Relaxed structures: Pm-3m PrB6(111) on R-3m Bi2Te2Se(0001)

4 cells of PrB6(111) on 7 of Bi2Te2Se(0001), with [01-1] along [41-50]; the film is strained by −2.6% and −2.6% in the plane and +2.2% along its normal. The learned potential PET-MAD placed the film on the substrate, for up to three pairs of terminations. DFT then relaxed up to 6 Å on each side of the interface, with the rest of the substrate held and the rest of the film rigid, and the same atoms of each slab alone.

The interface (120 B, 42 Bi, 20 Pr, 21 Se and 42 Te atoms), relaxed in r2SCAN+rVV10:
245
Lattice="-2.1532 11.1881 0 -8.6126 -7.4588 0 0 0 56" pbc="T T F"
Te -6.451 -3.725 7.349
Te -8.604 0.005 7.349
Te -4.298 0.005 7.349
Te -10.757 3.734 7.349
Te -6.451 3.734 7.349
Te -2.145 3.734 7.349
Te -4.298 7.463 7.349
Bi -8.606 -2.481 9.104
Bi -4.3 -2.481 9.104
Bi -6.453 1.248 9.104
Bi -2.147 1.248 9.104
Bi -8.606 4.977 9.104
Bi -4.3 4.977 9.104
Bi -2.147 8.707 9.104
Se -8.608 -4.969 10.955
Se -6.455 -1.24 10.955
Se -2.148 -1.24 10.955
Se -8.608 2.49 10.955
Se -4.302 2.49 10.955
Se -6.455 6.219 10.955
Se -2.148 6.219 10.955
Bi -6.46 -3.729 12.791
Bi -8.613 0 12.791
Bi -4.306 0 12.791
Bi 0 0 12.791
Bi -6.46 3.729 12.791
Bi -2.153 3.729 12.791
Bi -4.306 7.459 12.791
Te -8.613 -2.486 14.55
Te -4.306 -2.486 14.55
Te -6.46 1.243 14.55
Te -2.153 1.243 14.55
Te -8.613 4.973 14.55
Te -4.306 4.973 14.55
Te -2.153 8.702 14.55
Te -8.613 -4.973 17.655
Te -6.46 -1.243 17.655
Te -2.153 -1.243 17.655
Te -8.613 2.486 17.655
Te -4.306 2.486 17.655
Te -6.46 6.216 17.655
Te -2.153 6.216 17.655
Bi -6.46 -3.729 19.413
Bi -8.613 0 19.413
Bi -4.306 0 19.413
Bi 0 0 19.413
Bi -6.46 3.729 19.413
Bi -2.153 3.729 19.413
Bi -4.306 7.459 19.413
Se -8.613 -2.486 21.26
Se -4.306 -2.486 21.26
Se -6.46 1.243 21.26
Se -2.153 1.243 21.26
Se -8.613 4.973 21.26
Se -4.306 4.973 21.26
Se -2.153 8.702 21.26
Bi -8.613 -4.973 23.106
Bi -6.46 -1.243 23.106
Bi -2.153 -1.243 23.106
Bi -8.613 2.486 23.106
Bi -4.306 2.486 23.106
Bi -6.46 6.216 23.106
Bi -2.153 6.216 23.106
Te -6.46 -3.729 24.865
Te -8.613 0 24.865
Te -4.306 0 24.865
Te 0 0 24.865
Te -6.46 3.729 24.865
Te -2.153 3.729 24.865
Te -4.306 7.459 24.865
Te -8.613 -2.486 27.969
Te -4.306 -2.486 27.969
Te -6.46 1.243 27.969
Te -2.153 1.243 27.969
Te -8.613 4.973 27.969
Te -4.306 4.973 27.969
Te -2.153 8.702 27.969
Bi -8.613 -4.973 29.728
Bi -6.46 -1.243 29.728
Bi -2.153 -1.243 29.728
Bi -8.613 2.486 29.728
Bi -4.306 2.486 29.728
Bi -6.46 6.216 29.728
Bi -2.153 6.216 29.728
Se -6.486 3.731 31.548
Se -6.407 -3.769 31.571
Se -8.614 0.042 31.565
Se -4.317 0.033 31.642
Se -10.728 3.73 31.612
Se -2.162 3.697 31.564
Se -4.362 7.418 31.606
Bi -8.604 -2.482 33.318
Bi -6.448 1.227 33.425
Bi -8.637 4.978 33.404
Bi -4.299 4.969 33.352
Bi -2.171 8.699 33.428
Bi -4.302 -2.462 33.515
Bi -2.151 1.241 33.515
Te -2.137 6.124 35.084
Te -8.558 -4.891 35.194
Te -6.531 -1.208 35.197
Te -4.3 2.44 35.244
Te -8.697 2.472 35.214
Te -6.406 6.208 35.203
Te -2.138 -1.248 35.264
B -6.13 -1.601 38.035
B -5.814 -3.186 38.104
B -4.603 -2.138 38.102
B -9.997 -0.245 38.121
B -1.525 0.531 38.077
B -0.305 1.585 38.075
B -1.833 2.104 38.112
B -6.892 2.413 38.111
B -5.678 3.462 38.089
B -7.193 3.992 38.104
B -2.596 6.149 38.102
B -2.899 7.731 38.101
Pr -4.432 0.822 38.52
Pr -9.813 2.652 38.516
Pr -5.542 6.396 38.526
Pr -8.749 -2.946 38.562
B -7.016 -0.577 38.945
B -7.576 -5.608 38.953
B -6.274 -4.472 38.969
B -3.27 -1.869 38.976
B -1.961 -0.746 38.976
B -8.643 -0.011 38.964
B -7.342 1.116 38.966
B -2.714 3.152 38.969
B -4.337 3.721 38.959
B -3.037 4.849 38.962
B -8.1 5.024 38.956
B -3.801 8.752 38.97
B -7.259 -4.664 40.414
B -2.944 -0.925 40.424
B -7.991 -0.779 40.409
B -6.674 0.356 40.405
B -8.319 0.929 40.418
B -3.698 2.963 40.421
B -2.381 4.098 40.416
B -4.026 4.669 40.411
B -9.084 4.817 40.408
B -7.769 5.957 40.416
B -4.771 8.555 40.426
B -3.456 9.69 40.423
Pr -5.513 -2.317 40.914
Pr -1.215 1.412 40.916
Pr -6.595 3.286 40.916
Pr -2.292 7.019 40.925
B -9.495 3.61 41.45
B -8.092 -3.696 41.454
B -8.416 -1.982 41.451
B -3.781 0.04 41.459
B -5.426 0.604 41.452
B -4.113 1.751 41.455
B -9.162 1.897 41.455
B -1.125 4.336 41.455
B -4.862 5.633 41.453
B -6.51 6.2 41.455
B -5.193 7.344 41.458
B -2.197 9.926 41.456
B -9.075 -3.878 42.885
B -7.761 -2.739 42.881
B -9.405 -2.17 42.882
B -4.769 -0.148 42.886
B -3.456 0.993 42.885
B -5.102 1.558 42.883
B -10.149 1.715 42.887
B -8.836 2.856 42.882
B -10.48 3.422 42.884
B -5.845 5.444 42.885
B -4.533 6.584 42.884
B -6.177 7.151 42.885
Pr -6.593 -5.415 43.385
Pr -2.287 -1.685 43.385
Pr -7.67 0.18 43.385
Pr -3.363 3.909 43.385
B -4.867 -3.061 43.912
B -6.497 -2.492 43.911
B -5.187 -1.367 43.913
B -0.56 0.668 43.912
B -2.191 1.237 43.911
B -0.881 2.362 43.913
B -5.943 2.533 43.912
B -7.573 3.102 43.911
B -6.264 4.227 43.913
B -1.637 6.262 43.912
B -3.267 6.831 43.911
B -1.958 7.956 43.913
B -8.844 -5.849 45.355
B -5.849 -3.251 45.354
B -4.538 -2.12 45.355
B -6.173 -1.551 45.353
B -9.921 -0.255 45.355
B -1.543 0.478 45.354
B -1.867 2.179 45.353
B -6.925 2.343 45.354
B -5.615 3.474 45.355
B -7.25 4.043 45.353
B -2.619 6.072 45.354
B -2.944 7.773 45.353
Pr -8.745 -2.927 45.846
Pr -4.439 0.802 45.846
Pr -9.822 2.667 45.846
Pr -5.515 6.396 45.846
B -7.568 -5.602 46.369
B -6.274 -4.481 46.367
B -3.262 -1.873 46.369
B -1.968 -0.751 46.367
B -7.024 -0.566 46.365
B -8.645 -0.008 46.369
B -7.35 1.113 46.367
B -2.718 3.163 46.365
B -4.338 3.721 46.369
B -3.044 4.843 46.367
B -8.101 5.028 46.365
B -3.795 8.757 46.365
B -7.234 -4.678 47.847
B -2.928 -0.949 47.847
B -7.991 -0.744 47.844
B -6.712 0.366 47.842
B -8.311 0.916 47.847
B -3.684 2.986 47.844
B -2.406 4.095 47.842
B -4.005 4.645 47.847
B -9.067 4.85 47.844
B -7.789 5.96 47.842
B -4.761 8.58 47.844
B -3.483 9.689 47.842
Pr -5.521 -2.31 48.217
Pr -1.214 1.419 48.217
Pr -6.597 3.284 48.217
Pr -2.291 7.013 48.217
B -5.346 0.628 48.647
B -1.039 4.357 48.647
B -6.422 6.222 48.647
B -2.116 9.951 48.647
B -8.145 -3.625 48.653
B -8.443 -2.059 48.654
B -3.839 0.104 48.653
B -4.136 1.671 48.654
B -9.222 1.969 48.653
B -9.519 3.535 48.654
B -4.916 5.698 48.653
B -5.213 7.265 48.654

The strained slab of Pm-3m PrB6(111) alone (120 B and 20 Pr atoms), relaxed in r2SCAN+rVV10:
140
Lattice="-2.1532 11.1881 0 -8.6126 -7.4588 0 0 0 24" pbc="T T F"
B -8.915 -5.874 6.692
B -5.823 -3.197 6.698
B -4.609 -2.145 6.692
B -6.127 -1.62 6.692
B -9.992 -0.28 6.692
B -1.516 0.533 6.698
B -1.82 2.11 6.692
B -6.899 2.397 6.698
B -5.685 3.449 6.692
B -7.203 3.974 6.692
B -2.593 6.127 6.698
B -2.897 7.704 6.692
Pr -8.751 -2.945 7.235
Pr -4.444 0.785 7.235
Pr -9.827 2.649 7.235
Pr -5.521 6.379 7.235
B -7.572 -5.617 7.565
B -6.27 -4.488 7.571
B -3.266 -1.887 7.564
B -1.964 -0.758 7.571
B -7.023 -0.586 7.565
B -8.649 -0.023 7.564
B -7.347 1.107 7.571
B -2.717 3.143 7.564
B -4.343 3.707 7.565
B -3.041 4.836 7.571
B -8.099 5.008 7.564
B -3.793 8.737 7.565
B -7.255 -4.672 9.022
B -2.949 -0.943 9.022
B -8.003 -0.784 9.023
B -6.688 0.352 9.023
B -8.331 0.922 9.022
B -3.696 2.946 9.023
B -2.382 4.081 9.022
B -4.025 4.651 9.022
B -9.079 4.81 9.023
B -7.765 5.946 9.022
B -4.773 8.54 9.023
B -3.458 9.675 9.023
Pr -5.521 -2.323 9.531
Pr -1.214 1.407 9.53
Pr -6.597 3.271 9.53
Pr -2.291 7.001 9.531
B -8.09 -3.706 10.062
B -8.421 -1.99 10.06
B -3.784 0.024 10.061
B -5.434 0.594 10.062
B -4.114 1.739 10.06
B -9.166 1.888 10.061
B -9.497 3.604 10.06
B -1.128 4.323 10.062
B -4.86 5.618 10.062
B -6.511 6.188 10.062
B -5.191 7.333 10.06
B -2.204 9.917 10.062
B -9.076 -3.889 11.492
B -7.763 -2.75 11.489
B -9.407 -2.183 11.489
B -4.769 -0.159 11.492
B -3.457 0.98 11.489
B -5.101 1.547 11.489
B -10.152 1.705 11.492
B -8.839 2.844 11.489
B -10.484 3.411 11.489
B -5.846 5.435 11.492
B -4.533 6.574 11.489
B -6.178 7.141 11.489
Pr -6.595 -5.425 11.989
Pr -2.288 -1.696 11.989
Pr -7.671 0.169 11.989
Pr -3.365 3.898 11.989
B -4.868 -3.072 12.515
B -6.498 -2.503 12.515
B -5.189 -1.378 12.517
B -0.562 0.657 12.515
B -2.192 1.226 12.515
B -0.883 2.351 12.517
B -5.945 2.522 12.515
B -7.575 3.091 12.515
B -6.265 4.216 12.517
B -1.639 6.251 12.515
B -3.268 6.82 12.515
B -1.959 7.945 12.517
B -8.846 -5.86 13.959
B -5.85 -3.262 13.957
B -4.54 -2.131 13.959
B -6.175 -1.562 13.956
B -9.922 -0.266 13.959
B -1.544 0.467 13.957
B -1.869 2.168 13.956
B -6.927 2.332 13.957
B -5.616 3.463 13.959
B -7.252 4.032 13.956
B -2.621 6.061 13.957
B -2.945 7.762 13.956
Pr -8.747 -2.938 14.45
Pr -4.44 0.791 14.45
Pr -9.823 2.656 14.45
Pr -5.517 6.385 14.45
B -7.569 -5.613 14.973
B -6.275 -4.492 14.971
B -3.263 -1.884 14.973
B -1.969 -0.762 14.971
B -7.026 -0.577 14.969
B -8.646 -0.019 14.973
B -7.352 1.102 14.971
B -2.72 3.152 14.969
B -4.34 3.71 14.973
B -3.046 4.832 14.971
B -8.103 5.017 14.969
B -3.796 8.746 14.969
B -7.992 -0.755 16.448
B -6.714 0.355 16.446
B -3.686 2.975 16.448
B -2.408 4.084 16.446
B -9.069 4.839 16.448
B -7.791 5.949 16.446
B -4.763 8.569 16.448
B -3.484 9.678 16.446
B -7.236 -4.69 16.451
B -2.93 -0.96 16.451
B -8.313 0.905 16.451
B -4.006 4.634 16.451
Pr -5.522 -2.321 16.821
Pr -1.216 1.408 16.821
Pr -6.599 3.273 16.821
Pr -2.292 7.002 16.821
B -8.147 -3.636 17.256
B -8.444 -2.07 17.258
B -3.841 0.093 17.256
B -5.347 0.617 17.25
B -4.138 1.66 17.258
B -9.223 1.958 17.256
B -9.521 3.524 17.258
B -1.041 4.346 17.25
B -4.917 5.687 17.256
B -6.424 6.211 17.25
B -5.214 7.254 17.258
B -2.118 9.94 17.25
